Relaxed structures from a DFT study of interstitial Ti at the 30° Shockley partial in Si (Fd-3m)

They can include metastable forms and reference structures, such as a clean host or a free molecule. Learned potentials proposed many of the starting structures, and made any amorphous part.

The defect in the dipole's cell (Si576Ti, charge +1, net moment 3 μB), relaxed in r2SCAN:
577
Lattice="20.5541 -18.8822 0.9265 19.5229 18.8822 -0.7957 0 0 15.3992" pbc="T T T"
Si 11.994 9.025 -0.319
Si 27.566 9.829 -0.262
Si 16.501 5.888 -0.152
Si 25.383 6.67 -0.175
Si 25.363 9.02 -0.184
Si 14.233 9.808 -0.204
Si 14.26 12.175 -0.183
Si 16.552 3.532 -0.086
Si 23.228 3.531 -0.071
Si 23.173 5.883 -0.125
Si 18.726 6.667 -0.124
Si 18.707 9.024 -0.139
Si 20.931 9.806 -0.134
Si 20.939 12.162 -0.106
Si 23.159 12.948 -0.131
Si 16.501 12.951 -0.117
Si 23.193 15.304 -0.066
Si 21.02 2.74 -0.047
Si 16.559 15.311 -0.044
Si 18.801 16.105 -0.018
Si 12.379 -0.41 0.14
Si 18.911 -0.398 0.081
Si 14.551 0.389 0.067
Si 21.115 0.387 0.06
Si 12.422 -2.777 0.265
Si 25.755 -2.773 0.254
Si 28.087 -6.669 0.403
Si 10.289 -6.033 0.436
Si 10.284 -3.724 0.436
Si 30.332 -3.464 0.444
Si 30.324 -5.853 0.504
Si 8.048 -6.722 0.557
Si 5.876 -2.773 0.671
Si 32.594 -2.721 0.82
Si 5.95 -0.393 0.849
Si 3.785 0.408 0.94
Si 39.55 -0.41 1.066
Si 37.361 0.399 1.117
Si 32.801 -0.369 1.236
Si 4.065 2.762 1.163
Si 6.333 3.527 1.243
Si 6.378 5.892 1.319
Si 33.158 3.642 1.432
Si 33.15 5.975 1.484
Si 8.627 6.644 1.518
Si 28.691 6.736 1.632
Si 28.687 9.072 1.639
Si 10.877 9.833 1.579
Si 9.184 -0.624 1.716
Si 10.951 2.693 1.68
Si 30.95 2.963 1.71
Si 13.137 5.878 1.68
Si 26.506 5.888 1.734
Si 15.358 9.029 1.735
Si 13.175 3.515 1.761
Si 26.56 3.529 1.792
Si 19.843 5.881 1.81
Si 15.368 6.667 1.758
Si 22.06 6.664 1.801
Si 22.038 9.017 1.787
Si 17.59 9.809 1.783
Si 24.254 9.798 1.751
Si 24.254 12.148 1.775
Si 17.607 12.168 1.811
Si 19.837 12.952 1.828
Si 28.823 -0.404 1.927
Si 17.681 2.744 1.862
Si 24.353 2.745 1.851
Si 19.899 3.526 1.868
Si 19.886 15.309 1.9
Si 22.112 16.105 1.883
Si 15.596 -0.4 2.041
Si 22.258 -0.405 1.98
Si 11.245 0.367 2.037
Si 17.801 0.392 2.003
Si 24.459 0.393 1.958
Si 17.971 -16.114 2.097
Si 20.196 -15.319 2.078
Si 20.176 -3.536 2.112
Si 15.726 -2.753 2.128
Si 22.394 -2.757 2.119
Si 20.243 -12.961 2.151
Si 22.473 -12.179 2.167
Si 15.838 -12.142 2.204
Si 15.829 -9.796 2.23
Si 22.488 -9.819 2.196
Si 18.045 -9.02 2.192
Si 24.722 -9.042 2.244
Si 18.018 -6.669 2.18
Si 24.71 -6.68 2.222
Si 13.572 -5.902 2.243
Si 20.235 -5.889 2.17
Si 13.527 -3.55 2.192
Si 26.908 -3.529 2.223
Si 26.944 -5.894 2.301
Si 9.169 -2.883 2.328
Si 29.142 -2.721 2.303
Si 30.901 0.651 2.301
Si 29.202 -9.856 2.402
Si 11.39 -9.059 2.351
Si 11.376 -6.721 2.372
Si 31.452 -6.667 2.463
Si 6.942 -5.955 2.501
Si 6.96 -3.616 2.546
Si 33.698 -5.907 2.657
Si 33.743 -3.541 2.731
Si 7.254 0.364 2.697
Si 36.009 -2.773 2.812
Si 2.715 -0.408 2.859
Si 0.524 0.398 2.91
Si 36.268 -0.415 3.024
Si 34.103 0.406 3.109
Si 7.478 2.704 3.151
Si 34.211 2.782 3.313
Si 32.035 6.726 3.429
Si 9.749 3.431 3.536
Si 9.754 5.822 3.477
Si 11.994 9.026 3.532
Si 29.78 3.731 3.585
Si 29.794 6.039 3.556
Si 11.989 6.646 3.578
Si 14.231 9.813 3.648
Si 27.58 9.817 3.592
Si 14.319 2.735 3.727
Si 27.652 2.767 3.723
Si 16.495 5.883 3.699
Si 23.183 5.882 3.723
Si 18.722 6.665 3.727
Si 25.394 6.669 3.671
Si 18.707 9.022 3.71
Si 25.37 9.021 3.663
Si 20.931 9.807 3.715
Si 14.252 12.184 3.672
Si 20.945 12.164 3.742
Si 23.167 12.949 3.716
Si 16.494 12.955 3.738
Si 27.704 0.404 3.829
Si 21.029 2.741 3.801
Si 16.545 3.526 3.766
Si 23.238 3.528 3.777
Si 16.545 15.315 3.814
Si 23.214 15.307 3.779
Si 18.785 16.106 3.837
Si 18.952 -0.396 3.92
Si 25.531 -0.404 3.911
Si 14.439 0.386 3.948
Si 21.156 0.389 3.903
Si 21.278 -16.117 3.996
Si 16.897 -15.308 4.047
Si 23.52 -15.323 4.021
Si 19.056 -2.75 4.027
Si 12.225 -0.428 4.046
Si 16.924 -12.951 4.112
Si 23.577 -12.964 4.095
Si 19.143 -12.169 4.085
Si 19.149 -9.812 4.114
Si 21.373 -9.033 4.118
Si 21.351 -6.677 4.103
Si 16.905 -5.89 4.106
Si 23.578 -5.9 4.131
Si 16.848 -3.538 4.052
Si 23.525 -3.544 4.065
Si 12.415 -2.773 4.123
Si 25.746 -2.751 4.107
Si 25.819 -12.19 4.161
Si 12.512 -9.825 4.247
Si 25.844 -9.823 4.182
Si 14.718 -9.023 4.166
Si 14.694 -6.675 4.157
Si 28.085 -9.045 4.299
Si 28.093 -6.666 4.252
Si 10.245 -5.912 4.294
Si 10.224 -3.552 4.3
Si 30.351 -3.465 4.292
Si 8.045 -6.72 4.41
Si 30.333 -5.852 4.351
Si 5.917 -2.793 4.514
Si 6.13 -0.431 4.636
Si 32.63 -2.739 4.655
Si 3.922 0.39 4.744
Si 30.925 0.615 4.766
Si 32.982 -0.406 5.01
Si 39.481 -0.407 4.95
Si 37.284 0.399 5.013
Si 4.085 2.754 5.002
Si 6.347 3.518 5.076
Si 6.386 5.886 5.159
Si 33.138 3.622 5.259
Si 33.145 5.958 5.329
Si 30.939 2.873 5.401
Si 8.632 6.643 5.363
Si 10.876 9.836 5.429
Si 10.923 2.679 5.544
Si 13.128 5.866 5.533
Si 28.697 6.728 5.517
Si 28.689 9.064 5.51
Si 13.16 3.499 5.615
Si 26.541 3.547 5.646
Si 26.502 5.9 5.596
Si 15.362 6.66 5.608
Si 22.063 6.663 5.647
Si 15.356 9.024 5.583
Si 22.038 9.015 5.636
Si 17.59 9.805 5.631
Si 24.254 9.794 5.599
Si 24.25 12.143 5.629
Si 28.974 -0.371 5.694
Si 17.686 2.745 5.708
Si 24.345 2.743 5.713
Si 19.903 3.527 5.715
Si 19.846 5.881 5.657
Si 17.611 12.164 5.657
Si 19.84 12.951 5.674
Si 19.892 15.309 5.741
Si 22.121 16.106 5.722
Si 15.631 -0.4 5.846
Si 17.826 0.393 5.825
Si 24.448 0.39 5.832
Si 20.187 -15.319 5.936
Si 22.25 -0.404 5.854
Si 17.958 -16.115 5.958
Si 20.238 -12.961 6.004
Si 22.468 -12.175 6.02
Si 22.488 -9.815 6.047
Si 18.042 -9.023 6.044
Si 18.015 -6.671 6.033
Si 20.232 -5.891 6.022
Si 13.533 -3.554 6.041
Si 20.175 -3.537 5.965
Si 15.731 -2.753 5.969
Si 22.392 -2.756 5.971
Si 11.088 0.348 5.987
Si 15.832 -12.15 6.051
Si 15.826 -9.802 6.081
Si 24.722 -9.037 6.095
Si 24.715 -6.674 6.071
Si 13.577 -5.906 6.086
Si 26.95 -5.885 6.146
Si 26.917 -3.518 6.064
Si 29.154 -2.702 6.135
Si 11.389 -9.063 6.177
Si 11.38 -6.727 6.173
Si 29.203 -9.857 6.25
Si 31.448 -6.663 6.318
Si 9.143 -2.874 6.306
Si 6.935 -5.958 6.358
Si 6.942 -3.622 6.426
Si 33.691 -5.9 6.518
Si 33.732 -3.531 6.602
Si 7.089 0.393 6.65
Si 35.993 -2.766 6.675
Si 2.771 -0.406 6.653
Si 0.577 0.398 6.717
Si 36.147 -0.401 6.929
Si 9.14 -0.621 6.96
Si 33.939 0.424 7.032
Si 7.449 2.722 7.021
Si 34.162 2.785 7.167
Si 9.747 5.827 7.33
Si 32.033 6.722 7.276
Si 9.733 3.44 7.392
Si 29.85 3.549 7.404
Si 29.835 5.91 7.394
Si 11.986 6.645 7.428
Si 11.995 9.024 7.379
Si 27.568 9.825 7.44
Si 16.501 5.888 7.548
Si 25.384 6.67 7.525
Si 25.364 9.019 7.516
Si 14.233 9.808 7.495
Si 14.26 12.176 7.516
Si 27.846 0.418 7.634
Si 14.333 2.736 7.574
Si 27.663 2.763 7.56
Si 16.553 3.532 7.614
Si 23.228 3.53 7.63
Si 23.174 5.882 7.575
Si 18.726 6.667 7.576
Si 18.708 9.024 7.56
Si 20.931 9.806 7.565
Si 20.939 12.163 7.593
Si 23.158 12.947 7.567
Si 16.501 12.951 7.582
Si 23.192 15.304 7.633
Si 25.635 -0.401 7.732
Si 21.02 2.739 7.653
Si 16.559 15.311 7.656
Si 18.8 16.105 7.681
Si 21.292 -16.117 7.838
Si 12.378 -0.411 7.84
Si 18.915 -0.398 7.78
Si 14.55 0.389 7.767
Si 21.12 0.386 7.758
Si 16.865 -15.315 7.9
Si 23.532 -15.326 7.861
Si 23.583 -12.966 7.938
Si 19.135 -12.173 7.937
Si 16.84 -3.537 7.904
Si 23.531 -3.539 7.912
Si 19.049 -2.751 7.878
Si 16.912 -12.958 7.964
Si 25.825 -12.196 8.004
Si 19.147 -9.816 7.964
Si 25.846 -9.827 8.029
Si 14.71 -9.03 8.016
Si 21.372 -9.033 7.969
Si 14.683 -6.68 8.009
Si 21.355 -6.676 7.952
Si 16.894 -5.89 7.957
Si 23.582 -5.896 7.98
Si 12.422 -2.778 7.965
Si 25.757 -2.75 7.951
Si 12.496 -9.814 8.097
Si 28.084 -9.046 8.147
Si 28.088 -6.665 8.102
Si 10.288 -6.033 8.136
Si 10.283 -3.725 8.136
Si 30.329 -3.45 8.144
Si 30.323 -5.842 8.202
Si 8.049 -6.726 8.258
Si 5.875 -2.772 8.37
Si 32.597 -2.717 8.526
Si 5.948 -0.392 8.547
Si 3.783 0.408 8.638
Si 39.546 -0.409 8.764
Si 37.355 0.398 8.816
Si 4.065 2.762 8.861
Si 6.333 3.527 8.942
Si 32.81 -0.374 8.974
Si 6.378 5.891 9.018
Si 33.12 3.612 9.135
Si 33.138 5.95 9.18
Si 8.627 6.644 9.217
Si 28.703 6.715 9.317
Si 28.692 9.055 9.336
Si 10.877 9.833 9.276
Si 9.184 -0.623 9.416
Si 10.951 2.693 9.379
Si 30.914 2.876 9.373
Si 13.138 5.878 9.379
Si 26.507 5.897 9.438
Si 15.358 9.029 9.435
Si 24.254 9.799 9.45
Si 13.175 3.515 9.461
Si 26.548 3.544 9.487
Si 19.844 5.881 9.51
Si 15.368 6.667 9.457
Si 22.06 6.664 9.5
Si 22.038 9.017 9.487
Si 17.59 9.808 9.482
Si 24.254 12.148 9.475
Si 17.607 12.168 9.51
Si 19.837 12.952 9.528
Si 28.832 -0.387 9.64
Si 24.475 0.389 9.636
Si 17.682 2.744 9.562
Si 24.352 2.742 9.554
Si 19.9 3.526 9.568
Si 19.887 15.309 9.599
Si 22.112 16.105 9.582
Si 15.596 -0.4 9.739
Si 22.27 -0.404 9.675
Si 11.245 0.368 9.736
Si 17.801 0.391 9.7
Si 17.969 -16.116 9.793
Si 20.194 -15.32 9.776
Si 20.242 -12.963 9.849
Si 20.177 -3.537 9.811
Si 15.726 -2.753 9.827
Si 22.394 -2.756 9.815
Si 15.826 -12.154 9.904
Si 22.472 -12.18 9.866
Si 15.824 -9.806 9.929
Si 22.487 -9.821 9.895
Si 18.04 -9.025 9.892
Si 24.72 -9.044 9.943
Si 18.016 -6.672 9.878
Si 24.708 -6.682 9.921
Si 13.571 -5.904 9.942
Si 20.233 -5.891 9.868
Si 13.527 -3.551 9.891
Si 26.901 -3.534 9.916
Si 11.389 -9.062 10.05
Si 26.94 -5.897 9.999
Si 9.168 -2.883 10.027
Si 29.124 -2.714 9.999
Si 30.885 0.616 9.966
Si 29.202 -9.856 10.1
Si 11.376 -6.724 10.072
Si 31.453 -6.668 10.158
Si 6.941 -5.954 10.199
Si 6.959 -3.616 10.245
Si 33.699 -5.909 10.358
Si 33.744 -3.543 10.432
Si 7.253 0.365 10.396
Si 36.011 -2.776 10.514
Si 2.715 -0.408 10.557
Si 0.524 0.398 10.608
Si 36.284 -0.42 10.735
Si 34.12 0.387 10.818
Si 7.478 2.705 10.85
Si 34.212 2.764 11.002
Si 32.032 6.72 11.124
Si 9.748 3.431 11.235
Si 9.754 5.822 11.176
Si 11.994 9.026 11.23
Si 29.79 3.708 11.268
Si 29.796 6.02 11.252
Si 11.989 6.646 11.277
Si 14.232 9.812 11.348
Si 27.58 9.817 11.283
Si 14.319 2.736 11.427
Si 27.653 2.766 11.413
Si 16.495 5.883 11.399
Si 23.183 5.884 11.422
Si 18.722 6.665 11.426
Si 25.393 6.674 11.37
Si 18.707 9.022 11.409
Si 25.369 9.025 11.365
Si 20.931 9.807 11.414
Si 14.253 12.182 11.371
Si 20.945 12.164 11.441
Si 23.167 12.95 11.416
Si 16.495 12.953 11.438
Si 27.684 0.402 11.522
Si 21.031 2.742 11.503
Si 16.545 3.526 11.466
Si 23.24 3.53 11.478
Si 16.548 15.312 11.514
Si 23.214 15.308 11.479
Si 18.787 16.105 11.537
Si 18.951 -0.397 11.616
Si 25.518 -0.409 11.607
Si 14.439 0.386 11.647
Si 21.154 0.389 11.593
Si 21.278 -16.117 11.694
Si 16.893 -15.311 11.742
Si 23.52 -15.324 11.72
Si 19.056 -2.75 11.725
Si 12.225 -0.428 11.746
Si 16.923 -12.956 11.809
Si 23.577 -12.965 11.794
Si 19.142 -12.171 11.784
Si 19.147 -9.815 11.813
Si 21.371 -9.035 11.817
Si 21.349 -6.679 11.802
Si 16.904 -5.891 11.804
Si 23.575 -5.903 11.83
Si 16.848 -3.539 11.751
Si 23.52 -3.547 11.763
Si 12.415 -2.773 11.822
Si 25.74 -2.756 11.801
Si 25.819 -12.191 11.86
Si 12.511 -9.83 11.945
Si 25.844 -9.825 11.881
Si 14.716 -9.026 11.864
Si 14.694 -6.677 11.855
Si 28.092 -6.668 11.949
Si 28.084 -9.047 11.997
Si 10.245 -5.911 11.992
Si 30.333 -5.857 12.045
Si 10.224 -3.551 11.999
Si 30.345 -3.471 11.98
Si 8.045 -6.72 12.106
Si 5.917 -2.792 12.213
Si 6.13 -0.43 12.335
Si 32.625 -2.743 12.354
Si 3.922 0.39 12.443
Si 30.919 0.597 12.47
Si 32.986 -0.411 12.719
Si 39.492 -0.409 12.654
Si 37.299 0.398 12.715
Si 4.084 2.754 12.701
Si 6.347 3.517 12.776
Si 6.386 5.885 12.859
Si 33.162 3.617 12.953
Si 33.149 5.956 13.02
Si 30.962 2.885 13.1
Si 8.632 6.642 13.062
Si 10.876 9.835 13.128
Si 10.923 2.679 13.244
Si 13.128 5.867 13.232
Si 28.687 6.741 13.193
Si 28.688 9.076 13.204
Si 13.159 3.5 13.315
Si 26.557 3.547 13.337
Si 26.5 5.901 13.295
Si 15.362 6.66 13.307
Si 22.062 6.664 13.346
Si 15.356 9.023 13.283
Si 22.038 9.016 13.335
Si 17.59 9.804 13.331
Si 24.253 9.797 13.3
Si 24.25 12.145 13.329
Si 28.943 -0.444 13.352
Si 17.685 2.745 13.408
Si 24.353 2.749 13.415
Si 19.902 3.528 13.414
Si 19.846 5.882 13.357
Si 17.611 12.163 13.357
Si 19.841 12.95 13.374
Si 19.894 15.308 13.441
Si 22.122 16.106 13.423
Si 15.631 -0.4 13.545
Si 22.232 -0.406 13.55
Si 17.827 0.393 13.523
Si 24.423 0.395 13.513
Si 20.188 -15.319 13.634
Si 17.961 -16.116 13.652
Si 20.238 -12.962 13.702
Si 22.468 -12.177 13.719
Si 15.835 -12.15 13.749
Si 22.486 -9.818 13.746
Si 18.042 -9.023 13.743
Si 18.014 -6.671 13.732
Si 20.231 -5.892 13.721
Si 13.534 -3.553 13.74
Si 20.173 -3.538 13.664
Si 15.731 -2.753 13.668
Si 22.389 -2.758 13.668
Si 11.089 0.348 13.686
Si 15.826 -9.802 13.779
Si 24.719 -9.043 13.794
Si 24.709 -6.681 13.77
Si 13.577 -5.904 13.784
Si 26.944 -5.9 13.846
Si 26.903 -3.536 13.758
Si 29.145 -2.748 13.834
Si 29.202 -9.857 13.949
Si 11.391 -9.06 13.872
Si 11.38 -6.724 13.871
Si 31.448 -6.665 14.015
Si 9.143 -2.873 14.005
Si 6.935 -5.958 14.055
Si 6.942 -3.621 14.125
Si 33.692 -5.902 14.217
Si 33.732 -3.532 14.297
Si 7.089 0.393 14.35
Si 35.994 -2.767 14.373
Si 2.776 -0.407 14.355
Si 0.583 0.398 14.419
Si 36.162 -0.404 14.629
Si 9.14 -0.621 14.66
Si 33.956 0.43 14.718
Si 7.449 2.723 14.72
Si 34.177 2.789 14.866
Si 9.746 5.828 15.03
Si 32.054 6.735 14.97
Si 9.733 3.44 15.092
Si 29.859 3.663 15.113
Si 29.831 5.998 15.092
Si 11.985 6.646 15.128
Ti 30.117 1.148 15.242
Si 27.74 0.355 15.316
Si 14.332 2.736 15.273
Si 27.676 2.754 15.255
Si 25.547 -0.429 15.431
Si 21.292 -16.117 15.538
Si 16.878 -15.312 15.598
Si 23.532 -15.326 15.561
Si 23.582 -12.966 15.638
Si 19.138 -12.172 15.636
Si 16.84 -3.535 15.603
Si 23.523 -3.545 15.612
Si 19.049 -2.75 15.578
Si 16.916 -12.954 15.662
Si 25.825 -12.197 15.704
Si 19.148 -9.815 15.664
Si 25.845 -9.829 15.729
Si 14.715 -9.024 15.714
Si 21.372 -9.034 15.668
Si 14.685 -6.676 15.708
Si 21.353 -6.677 15.652
Si 16.896 -5.888 15.656
Si 23.58 -5.902 15.679
Si 12.5 -9.802 15.794
Si 28.084 -9.048 15.847
